Relaxed structures: amorphous SiO2/HfO2 with an oxide layer of 75% Sn and 25% Ta

Each slab has the added oxide between SiO2 below and HfO2 above. Learned potentials melted, quenched and relaxed it. DFT then relaxed only its middle, for up to 12 steps.

A slab (Hf24O113Si24Sn6Ta2), relaxed in r2SCAN:
169
Lattice="10.5 0 0 0 10.5 0 0 0 29" pbc="T T F"
O 4.412 6.795 5.102
O 7.144 5.593 5.203
O 6.762 8.245 5.241
O 9.366 8.758 5.25
O 7.743 0.365 5.436
O 1.712 7.989 5.432
O 1.966 5.513 5.638
Si 6.051 6.814 5.617
O 9.973 4.476 5.684
Si 2.872 6.86 5.822
Si 7.913 9.271 5.83
O 7.751 3.126 5.981
Si 8.308 4.665 6.007
O 5.55 1.588 6.111
Si 0.274 8.526 6.07
Si 7.18 1.645 6.311
Si 0.908 4.649 6.544
O 0.64 10.018 6.561
O 3.124 0.401 6.662
O 1.903 3.441 7.067
Si 4.538 0.977 7.229
O 5.881 6.712 7.229
O 10.245 7.582 7.269
O 8.402 5.485 7.404
O 3.268 7.054 7.4
Si 1.796 0.036 7.532
O 7.734 9.245 7.479
O 4.245 4.676 7.604
O 7.498 1.3 7.889
O 0.429 5.288 7.976
Si 4.544 6.226 7.987
Si 3.195 3.532 8.079
Si 9.655 6.299 8.054
O 5.365 10.351 8.08
O 4.045 2.17 8.187
O 1.057 1.199 8.427
Si 6.973 10.341 8.438
O 2.264 9.379 8.578
O 4.812 6.565 9.544
O 2.8 4.069 9.572
O 9.294 6.587 9.59
O 7.024 9.874 9.955
Si 0.859 1.229 10.066
Si 2.254 9.215 10.161
O 6.202 4.53 10.322
O 9.875 0.783 10.595
O 0.957 8.322 10.574
O 1.94 0.209 10.693
Si 5.777 6.034 10.72
O 7.139 1.774 10.794
O 1.203 2.604 10.808
O 3.588 8.771 10.948
Si 2.574 3.457 11.057
Si 8.714 6.378 11.084
O 7.151 6.875 11.053
Si 6.811 0.27 11.28
O 3.962 2.775 11.504
Sn 7.286 3.529 11.59
O 8.767 4.826 11.627
O 5.365 0.225 12.031
Si 9.426 0.412 12.129
O 4.933 6.009 12.111
O 9.646 7.268 12.105
Si 0.4 8.298 12.092
O 2.123 4.408 12.332
O 7.968 10.221 12.257
O 10.452 9.771 12.67
Sn 3.787 9.49 12.771
O 2.955 0.782 13.04
O 9.298 1.791 12.983
O 1.779 8.035 12.963
Sn 4.749 1.983 13.156
O 6.391 3.105 13.277
Si 4.884 6.499 13.638
O 4.815 8.117 13.744
Ta 2.15 4.415 14.239
O 3.469 5.931 14.283
O 0.849 2.793 14.435
O 3.394 2.943 14.431
O 0.875 5.956 14.53
O 6.137 6.001 14.517
O 5.129 0.631 14.662
Hf 2.102 1.14 14.824
Sn 9.44 2.316 14.874
Sn 2.023 7.698 14.907
O 2.912 9.573 14.876
O 8.972 4.263 15.356
O 0.136 0.493 15.516
O 0.251 8.283 15.66
O 7.997 1.479 15.883
Hf 7.131 5.238 15.993
O 1.791 4.398 16.214
Hf 10.365 5.64 16.309
Hf 4.654 10.226 16.297
O 6.337 3.519 16.358
O 3.046 1.049 16.523
O 8.608 6.634 16.545
Si 10.374 9.634 16.483
O 3.014 7.476 16.573
Si 6.984 2.153 16.955
O 8.966 9.447 17.275
O 5.675 1.244 17.398
O 6.038 9.088 17.512
O 6.41 6.205 17.692
O 0.928 9.797 17.743
O 10.051 4.415 17.899
O 0.999 6.382 17.881
Sn 7.669 7.928 17.926
O 3.508 9.513 18.096
Hf 2.049 4.116 18.191
O 0.936 2.329 18.29
O 7.687 2.545 18.361
Ta 2.62 7.569 18.441
Hf 2.459 0.931 18.543
O 3.55 2.86 18.603
O 3.461 5.72 18.577
Hf 9.585 2.691 19.314
O 9.187 7.671 19.256
Hf 5.302 6.046 19.446
Hf 5.412 2.271 19.456
Hf 5.162 9.54 19.506
Hf 10.253 9.61 19.509
O 9.261 0.733 19.603
Hf 10.138 5.815 19.574
O 4.051 7.749 19.739
O 4.032 0.751 19.801
O 6.543 7.788 19.831
O 5.942 4.21 19.881
O 1.307 7.857 19.865
O 1.342 0.339 20.03
O 6.472 0.6 19.986
O 1.226 4.487 19.968
O 8.921 4.38 20.129
O 0.043 2.477 21.584
O 5.289 2.478 21.608
O 0.042 5.975 21.584
O 5.288 5.977 21.607
O 0.042 9.476 21.584
O 5.288 9.477 21.608
O 2.571 2.47 21.793
O 7.816 2.479 21.791
O 2.57 5.972 21.791
O 7.815 5.977 21.792
O 2.571 9.472 21.793
O 7.814 9.478 21.794
Hf 1.457 0.721 22.072
Hf 6.701 0.728 22.089
Hf 1.457 4.221 22.069
Hf 6.701 4.227 22.09
Hf 1.456 7.722 22.069
Hf 6.701 7.726 22.089
Hf 4.037 2.471 23.191
Hf 9.293 2.476 23.172
Hf 4.035 5.971 23.189
Hf 9.293 5.975 23.171
Hf 4.037 9.471 23.191
Hf 9.292 9.476 23.172
O 0.084 0.726 23.539
O 0.087 4.223 23.54
O 0.086 7.726 23.538
O 2.888 0.721 23.612
O 5.332 0.725 23.564
O 8.145 0.729 23.607
O 2.889 4.221 23.607
O 5.332 4.225 23.565
O 8.147 4.228 23.608
O 2.888 7.721 23.607
O 5.332 7.723 23.564
O 8.147 7.726 23.606

A slab (Hf24O113Si24Sn6Ta2), relaxed in r2SCAN:
169
Lattice="10.5 0 0 0 10.5 0 0 0 29" pbc="T T F"
O 4.008 6.889 5.045
O 0.987 2.714 5.183
O 1.86 5.415 5.172
O 1.375 8.033 5.229
O 0.278 0.039 5.376
O 5.607 4.732 5.416
O 6.736 7.254 5.43
Si 2.464 6.873 5.642
O 9.162 8.438 5.583
Si 5.41 6.345 5.74
O 5.872 1.86 5.766
Si 0.933 4.253 5.805
O 9.908 4.815 5.91
Si 0.179 8.973 5.882
Si 1.073 1.298 6.035
O 6.916 9.828 6.029
Si 6.163 3.413 6.233
Si 7.649 8.38 6.221
O 2.594 0.757 6.256
O 7.766 3.491 6.252
Si 6.219 0.589 6.763
Si 8.824 4.387 7.051
O 1.383 4.031 7.334
O 5.21 6.527 7.338
O 2.664 7.051 7.262
O 4.829 0.07 7.46
O 0.377 8.959 7.481
O 0.527 1.597 7.565
Si 3.307 0.58 7.711
O 5.564 3.476 7.734
O 8.032 5.595 7.731
O 7.77 8.082 7.831
O 7.292 1.156 7.876
Si 3.836 6.4 8.189
O 3.392 2.081 8.334
Si 0.557 3.048 8.313
O 9.531 3.603 8.291
O 3.46 4.846 8.312
Si 4.21 3.451 8.597
O 2.446 10.055 8.674
Si 7.882 6.789 8.786
Si 0.981 9.492 8.906
Si 7.174 0.848 9.475
O 9.244 6.855 9.62
O 4.043 7.007 9.643
O 0.45 0.255 9.782
O 1.116 3.237 9.834
O 6.667 6.625 9.832
O 8.495 0.012 9.885
O 0.911 8.291 9.965
O 5.986 10.35 10.001
O 4.651 3.381 10.138
O 7.146 2.262 10.28
O 1.064 5.815 10.37
Si 0.054 7.053 10.51
Si 5.282 6.762 10.672
Si 9.742 0.504 10.764
Si 1.322 4.353 11.024
O 9.517 2.031 11.21
O 5.272 8.127 11.518
Si 5.915 9.601 11.452
Si 7.994 2.538 11.641
Si 4.378 3.985 11.611
O 5.055 5.487 11.628
O 2.769 4.197 11.692
O 7.465 9.285 11.933
O 9.955 7.372 12.023
O 8.226 4.08 12.112
O 9.927 10.229 12.212
O 0.314 4.399 12.279
O 5.104 0.005 12.482
O 4.956 3.009 12.745
O 7.466 1.631 12.853
Ta 8.783 8.513 12.99
Si 9.499 4.182 13.154
Hf 5.631 1.382 13.728
Sn 10.258 0.803 13.948
O 1.621 1.236 13.94
O 9.657 2.704 13.851
O 7.604 7.526 13.988
O 9.282 4.989 14.535
O 9.547 9.4 14.543
O 6.89 10.186 14.826
O 4.266 8.816 14.894
Sn 6.095 8.272 15.126
O 4.343 1.218 15.204
O 3.268 3.6 15.37
Hf 2.519 1.736 15.626
O 2.238 6.83 15.628
O 9.432 1.191 15.748
Sn 9.225 3.404 15.861
O 5.733 6.581 16.046
O 7.292 3.081 16.225
O 1.819 10.219 16.219
O 0.71 3.09 16.302
Sn 2.765 5.136 16.332
Hf 2.917 8.546 16.28
Sn 8.343 10.145 16.283
O 6.904 8.801 17.041
O 9.598 9.257 17.625
O 7.444 0.886 17.757
O 2.176 1.695 17.814
O 9.537 4.27 17.752
O 4.21 5.229 17.761
O 4.427 8.499 17.848
O 4.927 1.257 18.016
Hf 6.374 2.828 17.983
O 1.729 4.836 18.019
Hf 5.87 6.516 18.018
O 1.806 8.397 18.068
Hf 0.968 10.274 18.138
O 10.175 1.452 18.27
Ta 0.76 3.168 18.362
O 6.793 4.777 18.36
Sn 5.944 10.006 18.391
O 7.628 6.939 19.003
Hf 8.61 4.918 19.435
Hf 8.683 1.058 19.544
Hf 3.516 1.524 19.513
O 7.674 2.803 19.5
Hf 9.021 8.28 19.458
Hf 3.244 4.994 19.596
Hf 3.202 8.318 19.6
O 2.326 10.3 19.636
O 7.555 9.805 19.678
O 2.199 3.14 19.792
O 4.815 3.157 19.839
O 9.928 6.532 19.941
O 4.834 6.677 19.869
O 10.142 3.385 19.968
O 2.287 6.626 20
O 10.172 10.035 19.986
O 4.793 10.079 20.006
O 3.697 1.362 21.622
O 8.948 1.365 21.61
O 3.697 4.861 21.622
O 8.951 4.867 21.607
O 3.693 8.369 21.622
O 8.947 8.375 21.608
O 0.979 1.366 21.813
O 6.225 1.363 21.816
O 0.979 4.863 21.809
O 6.225 4.866 21.808
O 0.976 8.367 21.815
O 6.223 8.366 21.809
Hf 5.112 3.114 22.102
Hf 10.364 3.114 22.093
Hf 5.111 6.615 22.102
Hf 10.366 6.615 22.091
Hf 5.109 10.115 22.105
Hf 10.363 10.118 22.095
Hf 2.449 1.363 23.208
Hf 7.703 1.364 23.198
Hf 2.448 4.861 23.206
Hf 7.701 4.866 23.192
Hf 2.447 8.364 23.208
Hf 7.7 8.366 23.194
O 1.301 3.115 23.629
O 3.745 3.11 23.578
O 6.556 3.118 23.623
O 8.996 3.116 23.563
O 1.303 6.612 23.623
O 3.746 6.613 23.578
O 6.557 6.617 23.622
O 8.998 6.618 23.56
O 1.301 10.116 23.629
O 3.745 10.114 23.583
O 6.555 10.113 23.627
O 8.996 10.118 23.571

A slab (Hf24O113Si24Sn6Ta2), relaxed in r2SCAN:
169
Lattice="10.5 0 0 0 10.5 0 0 0 29" pbc="T T F"
O 7.545 0.778 5.016
O 10.329 0.141 5.132
O 1.851 8.677 5.244
O 4.796 1.503 5.36
O 2.276 0.732 5.51
O 6.737 3.185 5.528
O 2.401 5.958 5.462
Si 8.825 0.057 5.745
O 4.416 7.71 5.745
O 8.548 8.969 5.74
Si 6.364 1.635 5.773
Si 1.202 10.078 5.838
O 6.147 5.694 5.94
Si 2.773 7.508 5.897
O 2.776 3.269 6.02
Si 3.366 1.736 6.127
Si 2.027 4.667 6.43
O 0.393 4.509 6.476
Si 6.69 4.343 6.641
O 9.346 6.672 6.681
Si 5.548 6.995 6.702
Si 8.456 7.984 7.005
O 8.212 4.478 7.183
O 6.854 7.806 7.214
O 8.913 0.657 7.277
Si 9.656 5.201 7.292
O 6.475 1.238 7.355
O 0.888 9.844 7.428
O 2.497 7.604 7.497
O 3.584 1.217 7.643
O 5.593 3.934 7.783
O 2.55 5.073 7.918
O 4.798 6.534 8.062
Si 7.773 1.135 8.339
O 9.142 8.653 8.31
Si 3.217 6.475 8.408
Si 0.05 9.358 8.73
O 10.115 5.268 8.839
O 8.761 2.303 9.011
Si 3.12 0.995 9.16
O 1.87 2.032 9.271
O 0.554 7.914 9.423
Si 5.67 4.148 9.461
O 7.049 0.389 9.608
O 2.737 9.969 9.674
Sn 0.008 1.887 9.769
Si 10.289 6.545 9.91
O 3.105 6.771 9.947
O 10.328 10.451 9.865
O 6.435 2.834 9.976
O 6.564 5.406 10.016
O 4.42 1.316 10.067
O 4.224 4.198 10.249
Si 5.999 1.349 10.433
O 8.797 6.744 10.51
Si 7.751 5.644 11.113
O 0.797 6.049 11.093
O 8.519 4.223 11.27
Si 2.273 6.7 11.315
Si 2.829 9.666 11.302
O 0.175 2.83 11.459
Si 3.74 4.187 11.824
O 2.18 8.248 11.8
O 2.013 0.456 11.889
O 4.323 9.736 11.871
O 6.207 1.214 12.02
O 2.662 3.017 12.182
O 3.094 5.63 12.228
Si 9.389 3.359 12.287
O 7.348 6.067 12.624
O 5.129 3.946 12.681
Si 2.044 1.688 12.946
O 8.654 2.039 12.853
Sn 4.954 0.483 13.282
O 9.763 4.308 13.601
O 0.616 1.333 13.72
O 3.279 1.402 14.01
O 7.938 10.152 14.009
Si 5.519 3.753 14.234
Ta 9.323 0.871 14.255
Sn 8.337 5.651 14.313
O 4.582 9.532 14.549
O 5.711 2.128 14.666
O 8.744 7.476 14.776
O 6.905 4.331 14.893
O 1.729 3.175 15.062
O 4.29 4.209 15.147
O 8.892 2.337 15.452
Sn 10.489 3.61 15.673
Hf 8.026 8.971 15.736
O 9.648 10.358 15.922
Hf 3.447 2.612 15.967
O 9.423 5.214 16.031
O 6.221 8.153 16.216
O 6.493 0.264 16.334
Ta 5.042 9.588 16.326
Hf 6.986 2.286 16.507
O 3.691 0.655 16.736
O 5.256 2.822 17.45
O 2.683 3.48 17.58
O 0.067 3.567 17.696
O 8.373 9.001 17.749
O 0.966 1.127 17.825
O 8.17 1.345 17.843
O 3.984 8.852 17.793
O 7.668 3.826 17.87
O 4.457 6.015 17.895
O 7.794 6.423 17.907
O 0.908 6.162 18.036
O 0.898 9.095 17.989
Hf 9.738 0.009 18.179
Hf 9.509 5.312 18.226
Sn 6.232 5.263 18.34
Hf 2.504 10.359 18.251
Sn 2.666 5.288 18.404
Hf 1.011 2.595 19.299
Hf 7.838 7.999 19.447
O 2.857 1.449 19.486
Hf 4.651 2.461 19.512
Hf 0.862 7.804 19.521
Hf 8.032 2.494 19.553
O 9.582 6.811 19.646
Hf 4.503 7.889 19.558
O 9.803 1.488 19.728
O 2.707 6.819 19.717
O 6.239 1.476 19.76
O 6.15 6.722 19.754
O 5.981 4.045 19.912
O 9.499 4.086 19.901
O 6.112 9.183 19.893
O 9.613 9.332 19.931
O 2.5 4.044 19.972
O 2.64 9.295 19.975
O 0.87 2.898 21.601
O 4.371 2.898 21.598
O 7.874 2.9 21.596
O 0.863 8.149 21.593
O 4.372 8.148 21.593
O 7.882 8.15 21.593
O 0.87 0.177 21.788
O 4.372 0.173 21.789
O 7.873 0.176 21.785
O 0.869 5.424 21.79
O 4.37 5.423 21.79
O 7.871 5.426 21.785
Hf 2.618 4.309 22.083
Hf 6.121 4.31 22.08
Hf 9.619 4.307 22.081
Hf 2.619 9.562 22.077
Hf 6.124 9.561 22.075
Hf 9.621 9.557 22.079
Hf 0.87 1.642 23.183
Hf 4.372 1.645 23.18
Hf 7.873 1.643 23.179
Hf 0.868 6.896 23.178
Hf 4.371 6.895 23.177
Hf 7.873 6.895 23.176
O 2.617 8.189 23.545
O 6.124 8.188 23.545
O 2.621 0.496 23.604
O 6.122 0.496 23.603
O 9.621 0.492 23.606
O 2.621 2.938 23.556
O 6.123 2.937 23.551
O 9.617 2.935 23.555
O 2.619 5.749 23.605
O 6.121 5.748 23.604
O 9.618 5.744 23.605
O 9.622 8.187 23.556

A slab (Hf24O113Si24Sn6Ta2), relaxed in r2SCAN:
169
Lattice="10.5 0 0 0 10.5 0 0 0 29" pbc="T T F"
O 6.318 6.711 5.034
O 3.939 5.173 5.057
O 8.316 8.392 5.213
O 1.421 1.264 5.288
O 9.181 1.003 5.354
O 1.202 4.577 5.353
O 3.978 0.631 5.489
O 5.67 9.144 5.521
O 0.269 9.429 5.489
O 8.992 4.563 5.551
O 10.44 6.802 5.56
O 6.534 1.057 5.713
Si 5.37 5.598 5.726
Si 6.825 8.054 5.795
Si 0.126 0.5 5.872
O 6.305 4.277 5.882
Si 2.709 4.539 5.945
Si 9.786 8.22 5.919
Si 10.389 5.257 6.033
Si 5.329 0.082 6.163
Si 2.78 1.459 6.157
O 3.137 3.019 6.242
Si 7.97 1.132 6.436
Si 7.769 4.099 6.541
O 8.038 2.604 7.071
O 4.993 6.322 7.127
O 2.613 5.385 7.329
O 7.034 8.044 7.424
O 0.086 0.824 7.484
O 9.595 8.329 7.535
O 8.042 10.459 7.548
O 2.591 0.856 7.658
O 10.423 5.112 7.668
O 5.168 0.045 7.786
O 7.86 4.992 7.89
Si 8.206 8.943 8.113
Si 3.793 6.082 8.17
Si 1.27 0.757 8.585
Si 9.235 4.966 8.76
O 3.345 7.431 8.92
O 4.287 5.038 9.34
Si 5.322 0.011 9.41
O 1.203 9.941 9.446
O 9.456 3.591 9.515
O 1.102 2.033 9.573
O 8.379 8.726 9.698
O 6.702 0.763 9.83
O 8.993 6.088 9.87
O 5.239 8.955 9.862
O 4.123 0.592 10.328
Si 3.94 8.089 10.287
Si 10.309 2.564 10.378
O 0.353 7.737 10.355
Si 9.252 7.541 10.466
O 9.293 1.321 10.633
O 3.699 2.917 10.767
Si 3.837 4.492 10.782
Si 1.173 9.062 10.794
Si 7.707 1.23 11.023
O 2.729 8.764 11.111
O 2.365 5.032 11.205
O 4.49 6.965 11.28
Si 3.773 1.536 11.599
O 7.302 2.718 11.553
O 0.317 3.333 11.72
O 8.783 7.671 11.998
O 0.406 9.722 12.049
O 4.964 4.724 12.051
O 7.624 0.121 12.204
Si 1.385 4.376 12.342
O 2.463 1.108 12.42
Si 4.943 6.309 12.668
O 4.914 1.726 12.761
Sn 9.087 9.48 12.794
O 6.361 6.972 13.018
Hf 6.249 3.067 13.145
O 0.849 5.609 13.251
O 2.333 3.641 13.492
O 3.875 6.523 13.854
O 9.769 0.153 14.344
Hf 1.815 1.629 14.251
O 7.527 2.194 14.446
O 6.151 4.661 14.413
Sn 7.629 6.777 14.456
O 8.701 8.445 14.501
Sn 2.342 5.548 14.608
O 0.093 2.56 14.662
O 8.875 5.355 14.941
Ta 9.066 1.768 15.367
O 0.997 7.4 15.368
O 1.617 10.394 15.406
O 3.774 4.496 15.687
Hf 10.415 9.188 15.785
O 2.876 2.035 15.866
Ta 5.577 5.059 16.225
Sn 10.25 6.029 16.152
O 6.531 6.702 16.161
O 1.358 4.856 16.276
O 8.866 0.218 16.653
O 9.277 7.684 16.855
O 9.069 2.769 16.985
O 6.616 3.86 17.113
Hf 2.392 0.416 17.304
Hf 2.765 3.573 17.364
O 0.745 9.601 17.585
O 1.207 2.129 17.739
O 3.734 9.546 17.804
O 4.394 5.296 17.862
O 9.667 5.471 18.047
O 3.902 2.099 18.168
Hf 8.27 3.851 18.443
Sn 8.21 0.442 18.547
Hf 8.23 7.268 18.563
O 6.284 0.094 18.727
O 6.361 7.807 18.813
O 8.91 9.13 19.009
O 7.365 2.254 19.223
O 1.78 4.095 19.246
O 7.234 5.435 19.199
O 1.362 7.386 19.328
Hf 4.913 9.129 19.288
Hf 0.458 9.164 19.533
O 1.702 0.325 19.591
Hf 5.324 1.944 19.57
Sn 5.29 5.725 19.614
Hf 0.793 2.141 19.689
Hf 0.522 5.652 19.688
O 9.688 0.789 19.901
O 9.712 3.755 20.027
O 4.213 7.315 20.148
O 4.324 0.368 20.234
O 4.703 3.845 20.154
O 9.454 7.066 20.17
O 0.324 2.095 21.771
O 5.574 2.095 21.774
O 0.324 5.604 21.769
O 5.574 5.601 21.773
O 0.326 9.102 21.77
O 5.575 9.101 21.773
O 3.047 2.105 21.967
O 8.296 2.106 21.967
O 3.047 5.604 21.968
O 8.296 5.605 21.965
O 3.047 9.104 21.966
O 8.298 9.103 21.966
Hf 4.163 0.354 22.256
Hf 9.413 0.354 22.254
Hf 4.161 3.855 22.26
Hf 9.41 3.856 22.256
Hf 4.162 7.356 22.257
Hf 9.412 7.354 22.254
Hf 1.576 2.101 23.356
Hf 6.827 2.102 23.358
Hf 1.576 5.603 23.355
Hf 6.827 5.603 23.358
Hf 1.576 9.103 23.355
Hf 6.828 9.102 23.357
O 0.283 0.354 23.727
O 5.534 0.355 23.729
O 0.284 3.855 23.725
O 5.534 3.853 23.731
O 0.283 7.356 23.727
O 5.534 7.357 23.729
O 2.724 0.353 23.78
O 7.975 0.353 23.78
O 2.724 3.853 23.783
O 7.975 3.855 23.783
O 2.724 7.353 23.781
O 7.976 7.352 23.782

A slab (Hf24O113Si24Sn6Ta2), relaxed in r2SCAN:
169
Lattice="10.5 0 0 0 10.5 0 0 0 29" pbc="T T F"
O 1.486 5.811 5.073
O 2.027 2.975 5.329
O 1.448 0.438 5.367
O 0.643 8.482 5.429
O 9.312 0.175 5.747
O 3.98 1.221 5.744
O 10.128 4.132 5.826
Si 1.259 4.335 5.786
O 6.756 0.891 5.91
Si 1.515 7.2 5.982
O 5.111 9.277 5.99
Si 0.287 9.986 5.989
Si 2.407 1.551 6.062
O 3.102 7.544 6.196
Si 5.26 0.381 6.315
Si 8.188 0.898 6.722
Si 4.492 8.036 6.874
O 8.543 2.497 7.048
O 7.865 5.227 7.002
Si 9.067 4.085 7.081
O 5.612 6.841 7.069
O 1.867 4.511 7.289
O 0.76 6.857 7.388
O 0.387 9.993 7.612
O 2.063 1.444 7.693
O 5.217 0.581 7.915
Si 6.961 6.324 7.868
O 8.077 10.421 8.067
Si 0.943 5.465 8.209
O 10.018 4.666 8.332
O 7.754 7.709 8.301
O 4.125 8.691 8.331
Si 0.948 0.635 8.613
O 10.312 1.71 8.998
Si 7.713 9.168 9.033
Si 4.861 9.972 9.024
O 6.547 5.453 9.144
O 1.519 5.694 9.7
O 6.24 9.435 9.657
O 1.386 10.435 9.986
O 8.102 2.68 10.117
O 3.959 0.144 10.175
O 5.491 2.208 10.338
O 8.685 9.227 10.317
Si 9.618 2.184 10.365
O 4.252 5.306 10.373
Si 5.841 5.463 10.581
O 2.309 8.136 10.859
Si 4.205 1.502 11.015
O 0.025 3.389 10.969
Si 6.822 2.737 11.12
Sn 2.737 6.259 11.162
Si 1.523 9.448 11.24
O 2.887 2.433 11.276
O 6.293 6.843 11.312
O 9.609 0.974 11.436
O 6.495 4.282 11.492
Si 9.181 9.924 11.689
O 0.092 9.155 11.982
O 7.09 1.814 12.402
Si 0.176 4.048 12.402
O 2.267 10.251 12.521
O 4.537 1.158 12.595
O 1.192 5.387 12.564
Si 5.534 7.446 12.612
O 5.458 9.055 12.551
O 9.177 4.708 12.733
O 4.047 6.785 12.682
O 8.155 9.862 12.936
Hf 6.325 0.166 13.3
Sn 2.811 2.369 13.262
O 0.845 2.991 13.468
O 3.639 4.08 13.835
O 1.765 7.769 13.823
O 6.57 7.039 13.907
Ta 8.245 5.585 14.126
O 9.47 7.223 14.104
Ta 2.018 9.506 14.248
O 6.882 4.28 14.452
Sn 0.832 6.099 14.524
O 2.769 1.087 14.83
O 5.699 1.664 14.842
O 0.29 9.888 15.063
O 9.671 4.999 15.21
O 5.815 9.597 15.165
Si 3.85 4.835 15.26
Si 6.181 3.138 15.395
O 4.584 6.263 15.478
O 3.275 9.253 15.61
O 2.296 5.299 15.711
Hf 5.838 7.744 15.934
Hf 9.453 8.189 15.892
Sn 4.404 0.446 16.007
O 4.805 3.736 16.064
O 7.775 6.898 16.188
O 0.742 7.282 16.214
Sn 10.136 0.804 16.312
O 7.373 2.841 16.423
O 8.587 10.067 16.392
Hf 2.582 6.832 17.448
O 5.753 0.638 17.464
O 4.428 7.845 17.562
O 0.928 0.588 17.762
O 9.185 1.716 17.827
O 3.357 0.819 17.858
O 9.461 8.139 17.945
O 6.819 8.524 17.871
O 3.462 5.182 17.95
O 9.169 5.016 18.074
Hf 7.864 3.391 18.232
O 1.952 8.743 18.267
Hf 7.556 10.479 18.332
O 6.519 4.876 18.391
Hf 7.91 6.693 18.44
Si 2.357 10.276 18.7
O 1.151 6.517 19.002
O 6.866 1.954 19.165
Hf 4.966 1.278 19.347
O 1.09 3.188 19.289
Sn 4.775 5.041 19.41
Hf 5.25 8.347 19.424
Hf 0.009 1.539 19.497
Hf 0.077 4.858 19.51
Hf 0.2 8.367 19.482
O 6.502 6.872 19.822
O 3.699 10.051 19.834
O 6.241 10.107 19.818
O 9.102 10.234 19.753
O 4.222 3.142 19.871
O 1.233 10.374 19.946
O 9.119 3.203 19.966
O 3.86 6.78 19.983
O 9.265 6.752 20
O 5.04 1.439 21.585
O 10.287 1.448 21.573
O 5.044 4.941 21.583
O 10.289 4.946 21.577
O 5.044 8.434 21.588
O 10.291 8.443 21.578
O 2.513 1.434 21.769
O 7.76 1.449 21.777
O 2.514 4.933 21.771
O 7.762 4.951 21.782
O 2.518 8.432 21.776
O 7.762 8.445 21.78
Hf 3.63 3.185 22.063
Hf 8.875 3.198 22.062
Hf 3.632 6.682 22.066
Hf 8.877 6.697 22.066
Hf 3.63 10.185 22.068
Hf 8.875 10.198 22.06
Hf 1.04 1.436 23.157
Hf 6.291 1.444 23.171
Hf 1.041 4.934 23.161
Hf 6.291 4.944 23.173
Hf 1.042 8.434 23.162
Hf 6.293 8.441 23.175
O 4.997 3.193 23.54
O 10.247 3.194 23.534
O 4.994 6.685 23.548
O 10.245 6.692 23.539
O 4.994 10.191 23.547
O 10.244 10.197 23.532
O 2.189 3.183 23.584
O 7.44 3.195 23.593
O 2.186 6.681 23.585
O 7.439 6.697 23.599
O 2.185 10.184 23.585
O 7.437 10.195 23.59
